Relaxed structures: Pnma NaMgF3(001) on Pm-3m SrMnO3(110)

1 cell of NaMgF3(001) on 1 of SrMnO3(110), with [100] along [1-10]; the film is strained by +0.3% and −1.6% in the plane and +0.7% along its normal. The learned potential PET-MAD placed the film on the substrate, for up to three pairs of terminations. DFT then relaxed up to 6 Å on each side of the interface, with the rest of the substrate held and the rest of the film rigid, and the same atoms of each slab alone.

The interface (42 F, 14 Mg, 18 Mn, 14 Na, 54 O and 18 Sr atoms), relaxed in r2SCAN+rVV10:
160
Lattice="5.358 0 0 0 7.5774 0 0 0 56" pbc="T T F"
O 4.061 3.787 6.827
O 4.062 7.577 6.827
Sr 2.812 1.896 7.793
Sr 2.813 5.684 7.792
O 0.251 1.893 7.994
O 0.25 5.68 7.992
Mn 5.282 0.001 8.068
Mn 5.282 3.79 8.068
O 1.516 3.788 9.114
O 1.517 7.576 9.111
O 4.161 -0.001 9.506
O 4.161 3.789 9.505
Mn 2.702 0 10.654
Sr 0.047 1.895 10.692
O 2.689 1.894 10.654
Mn 2.701 3.789 10.654
Sr 0.048 5.682 10.692
O 2.688 5.683 10.655
O 1.307 0 11.947
O 1.307 3.788 11.947
O 3.979 0.001 12.075
O 3.979 3.789 12.075
Mn 0 0 13.358
O 0 1.894 13.358
Sr 2.679 1.894 13.358
Mn 0 3.789 13.358
O 0 5.683 13.358
Sr 2.679 5.683 13.358
O 1.339 0 14.697
O 4.019 0 14.697
O 1.339 3.789 14.697
O 4.019 3.789 14.697
Mn 2.679 0 16.037
Sr 0 1.894 16.037
O 2.679 1.894 16.037
Mn 2.679 3.789 16.037
Sr 0 5.683 16.037
O 2.679 5.683 16.037
O 1.339 0 17.376
O 4.019 0 17.376
O 1.339 3.789 17.376
O 4.019 3.789 17.376
Mn 0 0 18.716
O 0 1.894 18.716
Sr 2.679 1.894 18.716
Mn 0 3.789 18.716
O 0 5.683 18.716
Sr 2.679 5.683 18.716
O 1.339 0 20.055
O 4.019 0 20.055
O 1.339 3.789 20.055
O 4.019 3.789 20.055
Mn 2.679 0 21.395
Sr 0 1.894 21.395
O 2.679 1.894 21.395
Mn 2.679 3.789 21.395
Sr 0 5.683 21.395
O 2.679 5.683 21.395
O 1.339 0 22.734
O 4.019 0 22.734
O 1.339 3.789 22.734
O 4.019 3.789 22.734
Mn 0 0 24.074
O 0 1.894 24.074
Sr 2.679 1.894 24.074
Mn 0 3.789 24.074
O 0 5.683 24.074
Sr 2.679 5.683 24.074
O 1.347 0.024 25.441
O 4.028 0.011 25.387
O 1.347 3.765 25.441
O 4.028 3.778 25.387
Sr 0.028 1.895 26.733
Sr 0.051 5.684 26.741
O 2.703 5.683 26.705
O 2.737 1.895 26.805
Mn 2.687 3.796 26.757
Mn 2.687 7.571 26.757
O 4.141 3.875 28.02
O 4.141 7.493 28.02
O 1.468 3.822 28.152
O 1.468 7.546 28.152
O 0.042 1.895 29.302
Mn 5.285 0.017 29.423
Sr 2.684 1.895 29.416
Mn 5.285 3.774 29.422
Sr 2.737 5.684 29.415
O 0.125 5.684 29.557
O 3.995 0.074 30.628
O 3.995 3.718 30.629
F 1.28 0.225 30.938
F 1.28 3.567 30.938
F 2.483 5.685 31.908
Na 5.286 1.895 32.026
Na 0.137 5.684 31.971
Mg 2.862 3.824 32.271
Mg 2.863 7.545 32.271
F 2.921 1.896 32.529
F 4.447 4.201 33.34
F 4.448 7.17 33.339
F 1.811 4.032 33.89
F 1.812 7.338 33.891
F 0.251 1.896 34.346
Mg 0.171 0.006 34.924
Na 2.583 1.896 34.934
Mg 0.171 3.787 34.924
Na 3.097 5.684 34.868
F 0.052 5.685 35.435
F 3.926 0.377 35.992
F 3.925 3.415 35.992
F 1.244 0.399 36.525
F 1.244 3.393 36.524
F 2.679 5.685 37.084
Na 5.242 1.896 37.526
Mg 2.843 0.002 37.595
Mg 2.842 3.79 37.595
Na 0.443 5.685 37.663
F 3.006 1.896 38.105
F 4.442 4.172 38.654
F 4.442 7.197 38.655
F 1.763 4.172 39.187
F 1.764 7.198 39.189
F 0.327 1.896 39.737
Mg 0.164 0.001 40.248
Mg 0.163 3.79 40.247
Na 3.121 5.684 40.179
Na 2.563 1.896 40.316
F 5.357 5.684 40.758
F 3.921 0.384 41.307
F 3.921 3.408 41.308
F 1.241 0.381 41.843
F 1.242 3.41 41.84
F 2.679 5.685 42.39
Na 5.242 1.896 42.832
Mg 2.843 0.002 42.901
Mg 2.842 3.79 42.901
Na 0.443 5.685 42.969
F 3.006 1.896 43.411
F 4.442 4.172 43.96
F 4.442 7.197 43.961
F 1.742 4.166 44.502
F 1.742 7.203 44.504
F 0.311 1.897 45.102
Na 3.062 5.683 45.535
Mg 0.144 0 45.588
Na 2.545 1.896 45.577
Mg 0.144 3.793 45.588
F 5.318 5.685 46.1
F 3.808 0.307 46.52
F 3.809 3.486 46.523
F 1.217 0.28 47.23
F 1.218 3.517 47.23
Mg 2.924 0.067 48.197
Mg 2.924 3.728 48.198
F 2.551 5.687 48.212
Na 0.194 5.688 48.363
Na 0.182 1.899 48.64
F 2.572 1.898 48.816
F 4.541 3.87 49.161
F 4.541 7.503 49.162

The strained slab of Pnma NaMgF3(001) alone (42 F, 14 Mg and 14 Na atoms), relaxed in r2SCAN+rVV10:
70
Lattice="5.358 0 0 0 7.5774 0 0 0 32" pbc="T T F"
F 1.168 0.077 7.092
F 1.167 3.711 7.093
F 3.134 5.683 7.428
Na 0.17 5.683 7.606
Na 0.158 1.893 7.878
Mg 2.789 3.854 8.042
Mg 2.789 7.511 8.042
F 3.152 1.894 8.06
F 4.488 4.071 9.021
F 4.489 7.296 9.02
F 1.901 4.099 9.723
F 1.901 7.266 9.723
F 0.399 1.894 10.146
Mg 0.209 0 10.657
Na 2.648 1.893 10.704
Mg 0.209 3.788 10.657
Na 3.165 5.681 10.671
F 0.036 5.683 11.146
F 3.965 0.378 11.738
F 3.964 3.41 11.738
F 1.262 0.37 12.293
F 1.262 3.417 12.293
F 2.71 5.682 12.835
Na 5.274 1.894 13.277
Mg 2.873 3.788 13.346
Mg 2.874 7.577 13.346
Na 0.474 5.682 13.414
F 3.037 1.893 13.856
F 4.473 4.17 14.406
F 4.473 7.194 14.406
F 1.794 4.169 14.938
F 1.795 7.195 14.94
F 0.358 1.893 15.489
Na 3.152 5.682 15.93
Mg 0.194 3.788 15.998
Mg 0.195 7.576 15.999
Na 2.594 1.893 16.067
F 0.03 5.682 16.509
F 3.952 0.382 17.058
F 3.953 3.405 17.059
F 1.272 0.378 17.594
F 1.274 3.408 17.591
F 2.71 5.682 18.141
Na 5.274 1.894 18.583
Mg 2.873 3.788 18.652
Na 0.474 5.682 18.72
Mg 2.874 7.577 18.652
F 3.037 1.893 19.162
F 4.473 4.17 19.712
F 4.473 7.194 19.712
F 1.773 4.163 20.253
F 1.774 7.201 20.255
F 0.342 1.895 20.853
Na 2.576 1.894 21.328
Mg 0.175 3.79 21.339
Na 3.093 5.681 21.286
Mg 0.175 7.575 21.339
F 5.349 5.683 21.851
F 3.84 0.305 22.271
F 3.841 3.484 22.274
F 1.248 0.277 22.981
F 1.249 3.514 22.981
Mg 2.955 0.065 23.948
Mg 2.955 3.725 23.949
F 2.583 5.684 23.964
Na 0.225 5.685 24.114
Na 0.213 1.896 24.391
F 2.603 1.895 24.567
F 4.572 3.868 24.913
F 4.572 7.501 24.913
